Relaxed point defects in P2O3 (P21/m)

Each is one defect in a periodic cell, named by the atoms that it adds and removes. Nearby atoms may have rearranged, and its site needn't be the most stable one. Unless it was free, the lattice is the bulk crystal's, which may come from another functional.

P in place of one O atom (O35P25, charge +2, atomic moments summing to 0.6 μB), loosely relaxed in r2SCAN+rVV10:
60
Lattice="-6.2166 7.6907 0.2081 2.0221 7.6907 -6.2871 -4.1945 -7.6907 -6.079" pbc="T T T"
O -4.433 2.008 -11.726
P -4.165 3.469 -11.068
O -2.605 0.741 -10.578
O -2.628 3.24 -10.521
P -1.996 1.976 -9.7
O -4.953 0.688 -9.632
O -4.971 3.203 -9.561
O -3.398 -1.914 -9.487
O -3.313 5.849 -9.486
P -7.953 5.765 -9.181
P -4.695 1.921 -8.698
O -3.151 1.933 -8.399
O -1.477 7.147 -8.352
P -4.48 -1.983 -8.257
P -4.427 5.925 -8.272
O -7.78 4.457 -8.188
O -1.506 4.622 -8.214
O -7.763 6.977 -8.069
O -3.843 7.227 -7.466
O -3.9 -3.275 -7.413
O -3.867 -0.766 -7.304
O -3.858 4.701 -7.312
P -6.232 1.859 -7.105
P -2.29 7.442 -6.944
P -2.269 -0.58 -6.814
P -8.746 -0.55 -6.811
P -8.557 4.187 -6.765
P -2.28 4.513 -6.77
O -2.025 -2.087 -6.215
O -2.046 6.013 -6.184
O -8.518 -2.006 -6.103
O -6.33 9.67 -6.026
P -5.684 3.498 -5.552
P -5.68 0.223 -5.527
P 0.105 3.431 -5.496
P -6.052 8.187 -5.37
P 0.062 8.204 -5.067
O -4.254 3.104 -4.954
O -4.255 0.623 -4.92
O -4.503 8.409 -4.833
O -4.555 10.929 -4.765
O -6.717 0.663 -4.382
O -6.708 3.102 -4.381
O -0.644 0.649 -4.154
O -0.694 3.167 -4.084
P -3.783 1.878 -3.919
P -3.968 9.653 -3.907
O -5.313 5.654 -3.43
P -6.659 1.883 -3.237
P -0.507 1.88 -3.06
P -3.672 5.68 -3.133
P -3.668 -1.863 -3.044
O -5.058 1.885 -2.9
O -5.078 9.6 -2.69
P -6.523 5.656 -2.307
O -3.594 4.413 -2.073
O -3.622 6.946 -2.08
O -6.017 4.394 -1.37
O -6.05 6.923 -1.362
P -4.51 4.206 -0.716

Si in place of one P atom (O36P23Si, charge -1), loosely relaxed in r2SCAN+rVV10:
60
Lattice="-6.2166 7.6907 0.2081 2.0221 7.6907 -6.2871 -4.1945 -7.6907 -6.079" pbc="T T T"
P -3.783 3.437 -11.497
O -2.234 0.62 -11.029
O -4.575 0.685 -10.089
Si -1.718 1.935 -10.133
O -4.574 3.199 -10.067
O -3.202 -1.901 -9.592
O -3.279 5.755 -9.505
P -7.775 5.765 -9.159
P -5.66 9.611 -9.245
P -4.407 1.934 -9.016
O -2.776 1.926 -8.832
P -4.378 -1.891 -8.437
O -1.455 4.55 -8.277
P -4.399 5.763 -8.307
O -1.492 7.07 -8.317
O -7.685 4.497 -8.113
O -7.65 7.02 -8.086
O -3.862 -3.161 -7.531
O -3.826 -0.65 -7.501
O -3.812 4.531 -7.383
O -3.871 7.05 -7.442
P -2.3 -0.469 -6.899
P -2.328 7.339 -6.927
P -2.259 4.38 -6.843
P -8.583 -0.55 -6.714
P -8.546 4.275 -6.726
O -2.099 -1.948 -6.232
O -2.046 5.863 -6.21
O -8.381 -2.041 -6.093
O 0.184 9.652 -6.107
O -6.239 9.643 -5.964
O -6.407 1.854 -5.872
P 0.222 3.419 -5.486
P 0.405 8.165 -5.447
P -6.031 8.169 -5.283
P -6.182 3.332 -5.197
P -6.175 0.408 -5.129
O -4.251 -4.421 -4.714
O -4.496 8.357 -4.702
O -4.463 10.874 -4.696
O -4.725 3.176 -4.561
O -4.715 0.615 -4.502
O -0.667 0.692 -4.105
O -0.633 3.221 -4.096
O -7.205 3.193 -3.894
O -7.203 0.607 -3.835
P -3.945 9.606 -3.775
P -4.045 1.917 -3.576
O -5.389 5.786 -3.328
P -3.739 5.754 -3.155
P -3.65 -1.884 -3.064
P -0.553 1.95 -3.047
O -5.112 9.619 -2.62
O -4.908 1.94 -2.34
O -3.582 4.482 -2.138
P -6.512 5.743 -2.129
O -3.58 6.986 -2.066
O -5.971 4.45 -1.283
O -5.948 6.973 -1.196
P -4.428 4.175 -0.757

Si in place of one P atom (O36P23Si, atomic moments summing to 0.5 μB), loosely relaxed in r2SCAN+rVV10:
60
Lattice="-6.2166 7.6907 0.2081 2.0221 7.6907 -6.2871 -4.1945 -7.6907 -6.079" pbc="T T T"
P -3.965 3.482 -11.481
O -2.426 0.722 -11.019
O -4.792 0.708 -10.16
P -1.868 1.955 -10.081
O -4.786 3.224 -10.081
O -3.347 -1.908 -9.563
O -3.236 5.667 -9.391
P -7.913 5.76 -9.167
P -4.644 1.935 -9.069
P -4.732 9.613 -9.08
O -2.995 1.922 -8.884
P -4.488 -1.927 -8.381
O -1.271 4.533 -8.29
O -1.464 7.052 -8.255
O -7.802 4.467 -8.15
P -4.312 5.609 -8.141
O -7.768 6.986 -8.075
O -3.952 -3.219 -7.508
O -3.925 -0.699 -7.437
O -3.647 4.401 -7.258
O -3.794 6.923 -7.284
P -2.381 -0.535 -6.872
Si -2.019 4.37 -6.806
P -2.241 7.26 -6.814
P -8.568 -0.399 -6.743
P -8.625 4.216 -6.747
O -2.166 -2.025 -6.231
O -1.865 5.861 -6.085
O -0.005 9.727 -6.138
O -8.387 -1.86 -6.027
O -6.51 9.522 -6.041
O -6.216 1.883 -5.927
P -0.187 3.295 -5.589
P 0.219 8.233 -5.503
P -6.134 8.078 -5.314
P -6.04 0.417 -5.215
P -5.964 3.353 -5.25
O -4.815 10.941 -4.905
O -4.601 8.428 -4.833
O -4.438 -4.448 -4.662
O -4.44 3.12 -4.65
O -4.503 0.594 -4.632
O -0.718 0.611 -4.103
O -0.896 3.128 -4.146
P -4.104 9.752 -3.992
O -6.836 3.177 -3.862
O -6.897 0.653 -3.834
P -3.961 1.85 -3.719
O -5.293 5.795 -3.315
P -0.613 1.885 -3.061
P -3.65 5.769 -3.083
P -3.602 -1.915 -3.023
O -5.185 9.698 -2.75
O -5.114 1.891 -2.553
P -6.459 5.832 -2.152
O -3.566 4.526 -1.996
O -3.519 7.049 -2.048
O -5.91 7.102 -1.252
O -5.956 4.578 -1.211
P -4.433 4.35 -0.607

Si in place of one P atom (O36P23Si, charge +1), loosely relaxed in r2SCAN+rVV10:
60
Lattice="-6.2166 7.6907 0.2081 2.0221 7.6907 -6.2871 -4.1945 -7.6907 -6.079" pbc="T T T"
P -3.924 3.478 -11.493
O -2.316 0.743 -10.933
O -2.335 3.233 -10.848
O -4.719 0.683 -10.187
O -4.748 3.204 -10.099
P -1.979 1.96 -10
O -3.188 -1.863 -9.745
Si -5.913 9.633 -9.646
O -3.196 5.657 -9.418
P -7.758 5.853 -9.341
P -4.726 1.906 -9.103
O -2.978 1.918 -8.808
P -4.34 -1.94 -8.563
O -4.794 9.607 -8.466
O -1.364 4.407 -8.264
O -7.603 4.56 -8.34
P -4.283 5.706 -8.187
O -1.354 6.944 -8.249
O -7.651 7.092 -8.232
O -3.77 -3.219 -7.694
O -3.815 -0.701 -7.604
O -3.708 4.449 -7.29
O -3.681 6.968 -7.317
P -2.283 -0.492 -7.013
P -8.434 4.267 -6.958
P -8.295 -0.327 -6.937
P -2.139 4.228 -6.807
P -2.125 7.157 -6.823
O -2.019 -1.982 -6.406
O -8.071 -1.734 -6.114
O -1.855 5.699 -6.144
O 0.127 9.711 -6.139
O -6.163 9.547 -6.026
O -6.103 1.948 -5.747
P 0.317 3.334 -5.579
P 0.3 8.211 -5.52
P -5.916 8.087 -5.323
P -6.215 0.458 -5.067
P -6.191 3.424 -5.036
O -4.36 8.301 -4.796
O -4.345 10.817 -4.839
O -7.649 0.608 -4.247
O -7.627 3.288 -4.225
O -0.502 0.639 -4.115
O -0.478 3.159 -4.149
P -3.792 9.571 -3.925
O -5.228 0.667 -3.752
O -5.2 3.136 -3.741
O -5.289 5.767 -3.258
P -3.638 5.652 -3.197
P -0.336 1.912 -3.086
P -3.564 -1.988 -3.02
P -5.217 1.898 -2.669
O -4.897 9.598 -2.713
O -3.371 7.002 -2.275
O -3.438 4.508 -2.027
P -6.339 5.855 -2.006
O -5.701 7.164 -1.231
O -5.749 4.641 -1.054
P -4.186 4.453 -0.573
